Relaxed structures from a DFT study of Fe on W's site in free-standing monolayer 2H-WSe2

They can include metastable forms and reference structures, such as a clean host or a free molecule. Learned potentials proposed many of the starting structures, and made any amorphous part.

A slab (FeSe72W35, charge +1, net moment 3 μB), relaxed in r2SCAN+rVV10:
108
Lattice="19.7951 0 0 -9.8975 17.143 0 0 0 19" pbc="T T F"
Se 3.272 1.893 7.846
Se 6.592 1.902 7.832
Se 9.891 1.905 7.832
Se 13.186 1.907 7.835
Se 16.483 1.922 7.835
Se -1.656 4.788 7.816
Se 1.647 4.78 7.825
Se 4.943 4.756 7.835
Se 8.242 4.759 7.835
Se 11.541 4.762 7.834
Se 14.837 4.772 7.834
Se -3.3 7.623 7.834
Se 0.001 7.624 7.838
Se 3.302 7.623 7.834
Se 6.597 7.615 7.832
Se 9.894 7.615 7.834
Se 13.193 7.619 7.832
Se -4.941 10.468 7.833
Se -1.642 10.476 7.832
Se 1.655 10.479 7.832
Se 4.953 10.476 7.834
Se 8.249 10.472 7.835
Se 11.549 10.467 7.831
Se -6.568 13.306 7.823
Se -3.283 13.324 7.832
Se 0.008 13.333 7.832
Se 3.306 13.336 7.84
Se 6.595 13.332 7.82
Se 9.903 13.33 7.839
Se -8.209 16.15 7.841
Se -4.923 16.171 7.826
Se -1.642 16.189 7.834
Se 1.654 16.194 7.836
Se 4.945 16.185 7.811
Se -0.017 1.892 7.885
Se 8.308 16.228 7.915
W 6.603 -0.001 9.5
W 9.9 0.003 9.5
W 13.208 -0.001 9.5
W 16.429 0.022 9.5
W 4.94 2.847 9.5
W 1.631 2.897 9.5
W 8.241 2.853 9.5
W 11.537 2.856 9.5
W 14.834 2.867 9.5
W 18.099 2.921 9.501
W -3.301 5.72 9.5
W -0.004 5.713 9.5
W 3.296 5.718 9.5
W 6.593 5.712 9.5
W 9.892 5.712 9.5
W 13.19 5.72 9.5
W -1.65 8.576 9.5
W 1.654 8.577 9.5
W 4.954 8.571 9.5
W 8.245 8.567 9.5
W 11.546 8.568 9.5
W 14.844 8.568 9.5
W -3.291 11.423 9.5
W 0.007 11.429 9.5
W 3.305 11.427 9.5
W 6.602 11.434 9.5
W 9.904 11.421 9.499
W 13.202 11.414 9.5
W -8.201 14.25 9.499
W -4.932 14.27 9.499
W -1.64 14.283 9.5
W 1.652 14.289 9.5
W 4.966 14.296 9.5
W 8.225 14.261 9.499
Fe -9.753 16.917 9.498
W -6.567 17.106 9.499
Se -0.017 1.895 11.118
Se 8.309 16.229 11.083
Se 3.273 1.893 11.154
Se 6.592 1.902 11.167
Se 9.891 1.905 11.168
Se 13.186 1.907 11.166
Se 16.482 1.922 11.167
Se -1.656 4.789 11.186
Se 1.647 4.781 11.175
Se 4.943 4.755 11.164
Se 8.242 4.759 11.165
Se 11.541 4.762 11.166
Se 14.837 4.772 11.167
Se -3.301 7.623 11.167
Se 0.001 7.625 11.163
Se 3.302 7.623 11.166
Se 6.597 7.615 11.168
Se 9.894 7.615 11.166
Se 13.193 7.619 11.169
Se -4.941 10.468 11.167
Se -1.642 10.477 11.168
Se 1.655 10.479 11.168
Se 4.954 10.476 11.166
Se 8.249 10.472 11.164
Se 11.549 10.468 11.168
Se -6.569 13.307 11.176
Se -3.283 13.324 11.168
Se 0.008 13.333 11.168
Se 3.306 13.336 11.16
Se 6.596 13.333 11.179
Se 9.903 13.331 11.159
Se -8.21 16.151 11.155
Se -4.924 16.171 11.172
Se -1.642 16.189 11.165
Se 1.654 16.194 11.165
Se 4.945 16.185 11.189

A slab (FeSe72W35, charge +1, net moment 1 μB), relaxed in HSE06:
108
Lattice="19.7233 0 0 -9.8616 17.0809 0 0 0 19" pbc="T T F"
Se 3.271 1.897 7.848
Se 6.571 1.896 7.838
Se 9.862 1.897 7.836
Se 13.153 1.896 7.838
Se 16.454 1.896 7.848
Se 4.93 4.744 7.837
Se 8.218 4.739 7.838
Se 11.506 4.739 7.838
Se 14.794 4.744 7.837
Se -1.647 4.781 7.827
Se 1.648 4.781 7.827
Se -3.29 7.6 7.836
Se 0 7.607 7.837
Se 3.29 7.6 7.836
Se 6.574 7.585 7.836
Se 9.862 7.582 7.838
Se 13.149 7.585 7.835
Se -4.931 10.434 7.838
Se -1.643 10.444 7.836
Se 1.643 10.443 7.836
Se 4.93 10.434 7.838
Se 8.216 10.424 7.837
Se 11.507 10.424 7.837
Se -6.555 13.267 7.819
Se -3.284 13.283 7.839
Se 0 13.287 7.836
Se 3.283 13.283 7.839
Se 6.555 13.266 7.819
Se 9.861 13.266 7.843
Se -4.925 16.119 7.824
Se -1.644 16.133 7.839
Se 1.644 16.133 7.838
Se 4.924 16.118 7.824
Se 0.001 1.94 7.858
Se -8.241 16.118 7.886
Se 8.239 16.115 7.884
W 9.862 0.003 9.5
W 4.927 2.846 9.5
W 8.218 2.841 9.5
W 11.507 2.841 9.5
W 14.797 2.846 9.5
W -1.641 2.905 9.5
W 1.643 2.906 9.5
W -3.29 5.705 9.5
W 0 5.711 9.5
W 3.291 5.705 9.5
W 6.573 5.69 9.5
W 9.862 5.686 9.5
W 13.151 5.69 9.5
W -1.646 8.55 9.5
W 1.646 8.55 9.5
W 4.935 8.538 9.5
W 8.216 8.53 9.5
W 11.508 8.53 9.5
W 14.788 8.538 9.5
W -3.287 11.386 9.5
W 0 11.392 9.5
W 3.287 11.385 9.5
W 6.575 11.382 9.5
W 9.862 11.367 9.5
W 13.148 11.383 9.5
W -8.181 14.178 9.5
W -4.935 14.23 9.5
W -1.642 14.236 9.5
W 1.641 14.236 9.5
W 4.934 14.229 9.5
W 8.181 14.178 9.5
Fe 9.861 17.02 9.5
W -6.543 17.062 9.5
W -3.295 17.078 9.5
W 3.295 17.078 9.5
W 6.545 17.06 9.5
Se 0.001 1.94 11.143
Se -8.241 16.117 11.114
Se 8.239 16.115 11.116
Se 3.271 1.897 11.153
Se 6.571 1.896 11.162
Se 9.862 1.897 11.164
Se 13.153 1.896 11.162
Se 16.454 1.896 11.152
Se 4.93 4.744 11.163
Se 8.218 4.739 11.162
Se 11.507 4.739 11.162
Se 14.794 4.744 11.163
Se -1.647 4.781 11.173
Se 1.648 4.781 11.173
Se -3.29 7.6 11.163
Se 0 7.607 11.163
Se 3.29 7.601 11.164
Se 6.575 7.585 11.165
Se 9.862 7.582 11.162
Se 13.149 7.585 11.164
Se -4.931 10.434 11.162
Se -1.643 10.444 11.164
Se 1.643 10.444 11.164
Se 4.93 10.434 11.162
Se 8.216 10.424 11.163
Se 11.507 10.424 11.163
Se -6.555 13.267 11.181
Se -3.284 13.283 11.161
Se 0 13.288 11.164
Se 3.284 13.283 11.161
Se 6.555 13.266 11.181
Se 9.861 13.266 11.157
Se -4.924 16.119 11.176
Se -1.644 16.133 11.161
Se 1.644 16.133 11.161
Se 4.924 16.118 11.175

A slab (FeSe72W35, charge +1, net moment 3 μB), relaxed in HSE06:
108
Lattice="19.7233 0 0 -9.8616 17.0809 0 0 0 19" pbc="T T F"
Se 6.565 1.893 7.837
Se 9.852 1.898 7.835
Se 13.133 1.901 7.838
Se 16.416 1.922 7.842
Se 4.921 4.736 7.839
Se 8.209 4.74 7.838
Se 11.495 4.745 7.837
Se -1.655 4.785 7.815
Se 1.638 4.766 7.828
Se 14.779 4.758 7.836
Se -3.291 7.599 7.836
Se 0.001 7.6 7.84
Se 3.289 7.595 7.837
Se 6.571 7.585 7.835
Se 9.855 7.587 7.837
Se 13.143 7.591 7.835
Se -4.921 10.427 7.836
Se -1.635 10.437 7.835
Se 1.649 10.44 7.835
Se 4.935 10.438 7.838
Se 8.217 10.432 7.839
Se 11.507 10.427 7.835
Se -6.535 13.248 7.824
Se -3.267 13.273 7.835
Se 0.01 13.283 7.835
Se 3.293 13.287 7.843
Se 6.567 13.283 7.819
Se 9.871 13.278 7.845
Se -8.156 16.069 7.833
Se -4.898 16.108 7.829
Se -1.634 16.128 7.837
Se 1.645 16.135 7.838
Se 4.92 16.125 7.809
Se -0.03 1.909 7.881
Se 3.256 1.88 7.854
Se 8.276 16.173 7.932
W 9.863 0.003 9.5
W 16.35 0.02 9.5
W 4.918 2.835 9.5
W 8.208 2.841 9.5
W 11.491 2.846 9.5
W 1.619 2.893 9.501
W 14.77 2.861 9.5
W 18.027 2.933 9.5
W -3.293 5.705 9.5
W -0.007 5.697 9.5
W 3.281 5.697 9.5
W 6.565 5.689 9.5
W 9.852 5.69 9.5
W 13.138 5.699 9.5
W -1.645 8.545 9.5
W 1.648 8.547 9.5
W 4.934 8.539 9.5
W 8.212 8.535 9.5
W 11.502 8.536 9.5
W 14.788 8.536 9.5
W -3.277 11.379 9.5
W 0.008 11.387 9.5
W 3.292 11.385 9.5
W 6.578 11.395 9.5
W 9.867 11.375 9.5
W 13.158 11.368 9.5
W -8.159 14.178 9.5
W -4.91 14.215 9.5
W -1.631 14.229 9.5
W 1.646 14.237 9.5
W 4.948 14.245 9.5
W 8.189 14.195 9.5
Fe -9.708 16.932 9.501
W -6.536 17.031 9.5
W -3.279 17.076 9.5
W 3.295 17.079 9.5
Se -0.03 1.908 11.119
Se 3.256 1.88 11.147
Se 8.275 16.172 11.069
Se 6.565 1.893 11.164
Se 9.852 1.898 11.165
Se 13.133 1.9 11.162
Se 16.416 1.922 11.158
Se 4.921 4.736 11.161
Se 8.209 4.74 11.162
Se 11.495 4.745 11.162
Se -1.655 4.785 11.186
Se 1.638 4.766 11.173
Se 14.778 4.758 11.164
Se -3.291 7.599 11.164
Se 0.001 7.6 11.16
Se 3.289 7.595 11.163
Se 6.571 7.585 11.165
Se 9.855 7.587 11.162
Se 13.143 7.591 11.165
Se -4.922 10.427 11.164
Se -1.635 10.438 11.165
Se 1.649 10.441 11.165
Se 4.935 10.438 11.162
Se 8.217 10.432 11.161
Se 11.507 10.427 11.165
Se -6.535 13.248 11.176
Se -3.267 13.273 11.164
Se 0.01 13.283 11.164
Se 3.293 13.287 11.156
Se 6.567 13.283 11.181
Se 9.87 13.278 11.155
Se -8.155 16.069 11.168
Se -4.898 16.108 11.171
Se -1.634 16.128 11.163
Se 1.645 16.135 11.162
Se 4.92 16.124 11.191

A slab (FeSe72W35, charge +1, net moment 1 μB), relaxed in HSE06:
108
Lattice="19.7233 0 0 -9.8616 17.0809 0 0 0 19" pbc="T T F"
Se 3.28 1.899 7.843
Se 6.573 1.896 7.839
Se 9.863 1.896 7.836
Se 13.153 1.896 7.839
Se 16.446 1.899 7.842
Se 4.932 4.745 7.838
Se 8.219 4.74 7.838
Se 11.507 4.74 7.839
Se 14.794 4.745 7.838
Se -1.641 4.781 7.822
Se 1.644 4.781 7.822
Se -3.288 7.599 7.838
Se 0.001 7.609 7.838
Se 3.291 7.599 7.838
Se 6.575 7.585 7.836
Se 9.863 7.582 7.837
Se 13.151 7.585 7.836
Se -4.93 10.436 7.837
Se -1.643 10.445 7.836
Se 1.646 10.445 7.837
Se 4.933 10.436 7.837
Se 8.215 10.421 7.838
Se 11.511 10.421 7.837
Se 9.863 13.249 7.829
Se -6.561 13.274 7.819
Se -3.286 13.285 7.841
Se 0.001 13.289 7.836
Se 3.289 13.285 7.841
Se 6.563 13.274 7.819
Se -4.93 16.122 7.824
Se -1.645 16.134 7.84
Se 1.648 16.134 7.84
Se 4.933 16.122 7.824
Se 0.002 1.919 7.891
Se -8.282 16.143 7.93
Se 8.287 16.143 7.931
W 9.863 0.003 9.5
Fe 0.003 0.115 9.5
W 4.929 2.848 9.501
W 8.219 2.842 9.501
W 11.507 2.842 9.501
W 14.797 2.848 9.5
W -1.656 2.913 9.5
W 1.659 2.913 9.501
W -3.286 5.701 9.5
W 0.001 5.71 9.5
W 3.288 5.701 9.501
W 6.574 5.691 9.501
W 9.863 5.687 9.501
W 13.152 5.691 9.501
W 4.936 8.539 9.501
W 8.217 8.528 9.5
W 11.509 8.528 9.5
W 14.79 8.539 9.5
W -1.645 8.55 9.5
W 1.648 8.55 9.501
W -6.572 11.385 9.5
W -3.288 11.386 9.5
W 0.001 11.393 9.5
W 3.291 11.386 9.5
W 6.575 11.385 9.5
W 9.863 11.363 9.5
W -4.938 14.234 9.5
W -1.641 14.236 9.5
W 1.644 14.236 9.5
W 4.941 14.234 9.5
W 8.211 14.154 9.5
W 11.516 14.154 9.5
W -6.543 17.071 9.501
W -3.297 17.078 9.5
W 3.3 17.078 9.5
W 6.546 17.071 9.5
Se 0.001 1.919 11.11
Se -8.283 16.142 11.07
Se 8.286 16.143 11.07
Se 3.28 1.899 11.159
Se 6.573 1.896 11.162
Se 9.863 1.896 11.165
Se 13.153 1.896 11.162
Se 16.447 1.899 11.158
Se 4.932 4.745 11.163
Se 8.219 4.74 11.163
Se 11.507 4.74 11.163
Se 14.794 4.745 11.163
Se -1.641 4.781 11.179
Se 1.644 4.782 11.179
Se -3.289 7.599 11.163
Se 0.001 7.609 11.163
Se 3.291 7.599 11.163
Se 6.575 7.585 11.165
Se 9.863 7.582 11.164
Se 13.151 7.585 11.165
Se -4.93 10.436 11.163
Se -1.643 10.445 11.164
Se 1.645 10.445 11.164
Se 4.933 10.436 11.163
Se 8.215 10.421 11.163
Se 11.511 10.422 11.162
Se 9.863 13.248 11.17
Se -6.561 13.273 11.181
Se -3.286 13.285 11.159
Se 0.001 13.289 11.164
Se 3.289 13.285 11.16
Se 6.564 13.274 11.181
Se -4.93 16.121 11.177
Se -1.645 16.134 11.161
Se 1.648 16.134 11.161
Se 4.933 16.122 11.176

A slab (FeSe72W35, net moment 2 μB), relaxed in HSE06:
108
Lattice="19.7233 0 0 -9.8616 17.0809 0 0 0 19" pbc="T T F"
Se 6.564 1.893 7.839
Se 9.855 1.896 7.837
Se 13.139 1.899 7.84
Se 16.411 1.917 7.826
Se 4.921 4.738 7.839
Se 8.21 4.74 7.84
Se 11.499 4.744 7.837
Se -1.647 4.77 7.824
Se 1.634 4.771 7.821
Se 14.785 4.755 7.839
Se -3.289 7.598 7.836
Se -0.001 7.603 7.839
Se 3.288 7.596 7.84
Se 6.57 7.586 7.836
Se 9.858 7.586 7.837
Se 13.147 7.59 7.837
Se -4.926 10.433 7.836
Se -1.638 10.441 7.837
Se 1.649 10.444 7.836
Se 4.937 10.443 7.838
Se 8.214 10.428 7.839
Se 11.51 10.426 7.838
Se -6.555 13.269 7.823
Se -3.277 13.278 7.839
Se 0.008 13.287 7.836
Se 3.297 13.291 7.842
Se 6.583 13.295 7.826
Se 9.866 13.252 7.824
Se -4.913 16.11 7.82
Se -1.639 16.13 7.84
Se 1.651 16.134 7.838
Se 4.944 16.134 7.826
Se -0.022 1.889 7.91
Se 3.261 1.882 7.855
Se -8.237 16.118 7.909
Se 8.316 16.189 7.945
W 9.865 0.001 9.5
W 16.401 0.042 9.499
Fe 0.097 0.055 9.5
W 4.92 2.84 9.5
W 8.21 2.84 9.5
W 11.495 2.847 9.5
W 1.627 2.908 9.501
W 14.78 2.856 9.5
W 18.009 2.899 9.5
W -3.287 5.705 9.5
W -0.001 5.704 9.5
W 3.279 5.694 9.5
W 6.565 5.69 9.5
W 9.856 5.69 9.499
W 13.141 5.696 9.5
W -4.931 8.54 9.499
W -1.646 8.547 9.5
W 1.645 8.549 9.5
W 4.934 8.543 9.499
W 8.213 8.531 9.499
W 11.504 8.532 9.499
W -6.564 11.381 9.499
W -3.283 11.382 9.499
W 0.006 11.391 9.499
W 3.293 11.389 9.499
W 6.577 11.397 9.499
W 9.863 11.371 9.499
W 11.513 14.146 9.499
W -4.922 14.228 9.499
W -1.635 14.231 9.499
W 1.648 14.238 9.499
W 4.948 14.244 9.499
W 8.24 14.182 9.499
W -6.53 17.035 9.5
W -3.291 17.073 9.5
W 3.297 17.078 9.499
Se -0.022 1.889 11.091
Se 3.261 1.882 11.146
Se -8.237 16.118 11.09
Se 8.316 16.188 11.052
Se 6.565 1.893 11.161
Se 9.855 1.896 11.163
Se 13.139 1.899 11.16
Se 16.41 1.916 11.174
Se 4.922 4.739 11.161
Se 8.21 4.74 11.159
Se 11.499 4.744 11.162
Se -1.648 4.77 11.177
Se 1.634 4.771 11.18
Se 14.785 4.755 11.161
Se -3.289 7.598 11.163
Se -0.001 7.604 11.16
Se 3.288 7.596 11.159
Se 6.57 7.587 11.162
Se 9.858 7.586 11.161
Se 13.147 7.59 11.162
Se -4.926 10.434 11.163
Se -1.638 10.442 11.162
Se 1.649 10.445 11.162
Se 4.937 10.443 11.16
Se 8.214 10.428 11.159
Se 11.51 10.426 11.159
Se -6.555 13.269 11.176
Se -3.277 13.278 11.16
Se 0.008 13.287 11.162
Se 3.298 13.291 11.156
Se 6.583 13.295 11.172
Se 9.865 13.252 11.174
Se -4.913 16.11 11.179
Se -1.639 16.13 11.159
Se 1.651 16.134 11.161
Se 4.943 16.134 11.172

A slab (FeSe72W35, net moment 2 μB), relaxed in HSE06:
108
Lattice="19.7233 0 0 -9.8616 17.0809 0 0 0 19" pbc="T T F"
Se 6.562 1.893 7.841
Se 9.862 1.893 7.839
Se 13.161 1.893 7.841
Se 0.001 1.998 7.841
Se 4.924 4.741 7.839
Se 8.215 4.734 7.841
Se 11.509 4.734 7.841
Se 14.799 4.741 7.839
Se -1.648 4.802 7.829
Se 1.648 4.802 7.829
Se -3.29 7.61 7.838
Se 0 7.622 7.838
Se 3.291 7.61 7.838
Se 6.571 7.58 7.838
Se 9.862 7.574 7.838
Se 13.152 7.58 7.838
Se -4.933 10.439 7.837
Se 4.933 10.438 7.836
Se 8.212 10.412 7.839
Se 11.511 10.412 7.839
Se -1.645 10.452 7.838
Se 1.645 10.452 7.838
Se 9.862 13.222 7.819
Se -6.577 13.273 7.828
Se -3.292 13.286 7.842
Se 0 13.293 7.838
Se 3.292 13.287 7.842
Se 6.576 13.273 7.828
Se -4.939 16.119 7.826
Se -1.65 16.134 7.843
Se 1.65 16.134 7.843
Se 4.939 16.119 7.827
Se 3.254 1.891 7.856
Se 16.47 1.89 7.856
Se -8.281 16.119 7.898
Se 8.279 16.118 7.896
Fe 0 0.023 9.5
W 9.861 0.001 9.502
W 4.919 2.843 9.501
W 8.214 2.836 9.501
W 11.509 2.836 9.502
W 14.805 2.843 9.502
W -1.633 2.93 9.501
W 1.634 2.932 9.501
W -3.291 5.717 9.501
W 0 5.731 9.502
W 3.292 5.717 9.501
W 6.569 5.685 9.501
W 9.862 5.681 9.501
W 13.155 5.685 9.501
W -4.935 8.544 9.501
W 4.935 8.545 9.501
W 8.216 8.519 9.5
W 11.508 8.519 9.5
W -1.646 8.559 9.501
W 1.646 8.559 9.501
W -6.572 11.38 9.5
W -3.292 11.388 9.501
W 0 11.399 9.501
W 3.292 11.388 9.501
W 6.571 11.38 9.5
W 9.862 11.351 9.5
W 8.243 14.145 9.5
W 11.48 14.146 9.5
W -4.941 14.234 9.501
W -1.645 14.235 9.502
W 1.645 14.235 9.502
W 4.941 14.234 9.501
W -6.567 17.044 9.501
W 6.567 17.043 9.501
W -3.305 17.076 9.502
W 3.305 17.076 9.502
Se 3.254 1.891 11.146
Se 16.47 1.89 11.146
Se -8.281 16.119 11.103
Se 8.281 16.117 11.104
Se 6.562 1.893 11.162
Se 9.862 1.893 11.164
Se 13.161 1.893 11.162
Se 0.001 1.998 11.161
Se 4.925 4.741 11.163
Se 8.215 4.734 11.161
Se 11.509 4.734 11.161
Se 14.799 4.741 11.163
Se -1.648 4.802 11.174
Se 1.649 4.802 11.175
Se -3.291 7.61 11.165
Se 0 7.622 11.166
Se 3.291 7.61 11.165
Se 6.572 7.581 11.163
Se 9.862 7.575 11.163
Se 13.152 7.581 11.163
Se -4.933 10.439 11.165
Se 4.933 10.439 11.165
Se 8.212 10.413 11.161
Se 11.511 10.413 11.161
Se -1.645 10.452 11.164
Se 1.645 10.452 11.164
Se 9.861 13.222 11.181
Se -6.577 13.273 11.173
Se -3.292 13.286 11.16
Se 0 13.293 11.165
Se 3.292 13.286 11.16
Se 6.577 13.273 11.173
Se -4.94 16.118 11.176
Se -1.65 16.134 11.16
Se 1.65 16.134 11.16
Se 4.94 16.118 11.176

A slab (FeSe72W35, net moment 4 μB), relaxed in HSE06:
108
Lattice="19.7233 0 0 -9.8616 17.0809 0 0 0 19" pbc="T T F"
Se 6.559 1.89 7.837
Se 9.854 1.894 7.837
Se 13.144 1.896 7.84
Se 4.918 4.734 7.84
Se 8.208 4.735 7.84
Se 11.5 4.738 7.84
Se -1.655 4.807 7.811
Se 1.639 4.788 7.826
Se 14.787 4.753 7.838
Se -3.292 7.608 7.837
Se 0.001 7.614 7.839
Se 3.29 7.604 7.837
Se 6.569 7.58 7.837
Se 9.857 7.578 7.838
Se 13.147 7.585 7.838
Se -4.925 10.431 7.835
Se -1.638 10.446 7.837
Se 1.649 10.448 7.837
Se 4.936 10.44 7.837
Se 8.214 10.419 7.842
Se 11.512 10.414 7.839
Se 9.87 13.233 7.824
Se -6.555 13.254 7.828
Se -3.278 13.277 7.838
Se 0.008 13.288 7.836
Se 3.299 13.287 7.844
Se 6.586 13.286 7.829
Se -8.201 16.069 7.845
Se -4.917 16.109 7.828
Se -1.641 16.128 7.84
Se 1.649 16.134 7.842
Se 4.93 16.119 7.809
Se 3.243 1.878 7.858
Se 16.438 1.909 7.854
Se -0.027 1.959 7.871
Se 8.297 16.161 7.928
W 9.862 0 9.5
W 4.913 2.832 9.499
W 8.207 2.836 9.5
W 11.497 2.839 9.5
W 1.619 2.921 9.499
W 14.781 2.857 9.5
W -1.681 2.965 9.499
W -3.292 5.716 9.501
W -0.007 5.717 9.5
W 3.283 5.709 9.499
W 6.563 5.684 9.5
W 9.854 5.683 9.501
W 13.145 5.692 9.501
W 4.934 8.543 9.5
W 8.213 8.522 9.501
W 11.503 8.522 9.501
W 14.789 8.542 9.501
W -1.645 8.555 9.501
W 1.648 8.555 9.5
W -6.563 11.368 9.501
W -3.283 11.382 9.501
W 0.006 11.394 9.501
W 3.295 11.386 9.5
W 6.573 11.389 9.5
W 9.867 11.358 9.501
W 11.511 14.142 9.499
W -4.922 14.22 9.5
W -1.636 14.23 9.5
W 1.648 14.235 9.5
W 4.949 14.245 9.5
W 8.247 14.159 9.501
Fe -9.706 16.971 9.498
W -6.558 17.02 9.5
W -3.291 17.074 9.499
W 3.304 17.075 9.5
W 6.507 17.073 9.499
Se 3.243 1.878 11.14
Se 16.439 1.909 11.145
Se -0.026 1.957 11.126
Se 8.3 16.16 11.068
Se 6.559 1.89 11.161
Se 9.853 1.894 11.163
Se 13.144 1.896 11.161
Se 4.917 4.734 11.159
Se 8.208 4.734 11.16
Se 11.499 4.738 11.161
Se -1.654 4.807 11.189
Se 1.64 4.787 11.173
Se 14.788 4.753 11.163
Se -3.291 7.608 11.164
Se 0.001 7.614 11.161
Se 3.29 7.604 11.163
Se 6.568 7.58 11.163
Se 9.857 7.578 11.163
Se 13.147 7.585 11.164
Se -4.925 10.432 11.166
Se -1.638 10.446 11.164
Se 1.649 10.448 11.164
Se 4.936 10.439 11.164
Se 8.213 10.419 11.159
Se 11.511 10.414 11.163
Se 9.871 13.234 11.176
Se -6.556 13.255 11.172
Se -3.278 13.277 11.162
Se 0.008 13.288 11.164
Se 3.298 13.287 11.156
Se 6.586 13.285 11.172
Se -8.199 16.071 11.155
Se -4.917 16.109 11.171
Se -1.641 16.128 11.16
Se 1.649 16.134 11.159
Se 4.931 16.12 11.191

A slab (FeSe72W35, net moment 6 μB), relaxed in HSE06:
108
Lattice="19.7233 0 0 -9.8616 17.0809 0 0 0 19" pbc="T T F"
Se 6.566 1.894 7.839
Se 9.855 1.898 7.837
Se 13.14 1.899 7.838
Se -0.028 1.987 7.848
Se 4.923 4.739 7.839
Se 8.211 4.741 7.839
Se 11.499 4.743 7.839
Se -1.658 4.81 7.812
Se 1.645 4.788 7.83
Se 14.784 4.754 7.837
Se -3.291 7.607 7.836
Se 0.001 7.612 7.838
Se 3.289 7.603 7.835
Se 6.571 7.585 7.837
Se 9.858 7.586 7.839
Se 13.145 7.589 7.836
Se -4.919 10.427 7.836
Se -1.636 10.442 7.834
Se 1.646 10.444 7.835
Se 4.93 10.435 7.837
Se 8.215 10.429 7.838
Se 11.51 10.426 7.837
Se -6.525 13.24 7.812
Se -3.268 13.275 7.838
Se 0.007 13.284 7.835
Se 3.286 13.284 7.842
Se 6.554 13.268 7.818
Se -8.155 16.062 7.848
Se -4.893 16.111 7.83
Se -1.632 16.128 7.835
Se 1.64 16.132 7.837
Se 4.906 16.122 7.818
Se 3.256 1.88 7.856
Se 16.431 1.905 7.855
Se 9.866 13.278 7.855
Se 8.22 16.133 7.888
W 9.862 0.001 9.5
Fe 0.154 0.089 9.5
W 4.918 2.839 9.5
W 8.211 2.843 9.5
W 11.496 2.845 9.5
W 1.624 2.916 9.5
W 14.777 2.858 9.5
W -1.688 2.967 9.5
W -3.294 5.717 9.5
W -0.008 5.718 9.5
W 3.289 5.711 9.5
W 6.567 5.689 9.5
W 9.855 5.69 9.5
W 13.143 5.697 9.5
W 4.932 8.539 9.5
W 8.212 8.533 9.5
W 11.506 8.533 9.5
W 14.79 8.539 9.5
W -1.645 8.553 9.5
W 1.648 8.553 9.5
W -6.557 11.369 9.5
W -3.277 11.379 9.5
W 0.005 11.39 9.5
W 3.287 11.384 9.5
W 6.568 11.384 9.5
W 9.864 11.368 9.5
W -8.135 14.135 9.5
W -4.913 14.215 9.5
W -1.63 14.231 9.5
W 1.641 14.235 9.5
W 4.934 14.236 9.5
W 8.167 14.172 9.5
W -6.524 17.029 9.5
W -3.271 17.073 9.5
W 3.282 17.077 9.5
W 6.495 17.067 9.5
Se 3.256 1.88 11.144
Se 16.431 1.905 11.145
Se 9.866 13.277 11.145
Se 8.22 16.133 11.112
Se 6.566 1.894 11.161
Se 9.855 1.898 11.163
Se 13.14 1.899 11.162
Se -0.029 1.987 11.152
Se 4.923 4.739 11.161
Se 8.211 4.741 11.161
Se 11.499 4.743 11.161
Se -1.658 4.81 11.188
Se 1.645 4.788 11.17
Se 14.784 4.754 11.163
Se -3.291 7.607 11.164
Se 0.001 7.612 11.162
Se 3.289 7.603 11.165
Se 6.571 7.585 11.163
Se 9.857 7.586 11.161
Se 13.145 7.589 11.164
Se -4.919 10.427 11.164
Se -1.636 10.442 11.166
Se 1.646 10.444 11.165
Se 4.93 10.435 11.163
Se 8.215 10.429 11.162
Se 11.51 10.426 11.163
Se -6.525 13.24 11.188
Se -3.268 13.275 11.162
Se 0.007 13.284 11.165
Se 3.286 13.284 11.158
Se 6.553 13.268 11.182
Se -8.155 16.062 11.151
Se -4.893 16.111 11.17
Se -1.632 16.128 11.165
Se 1.64 16.132 11.163
Se 4.906 16.122 11.182
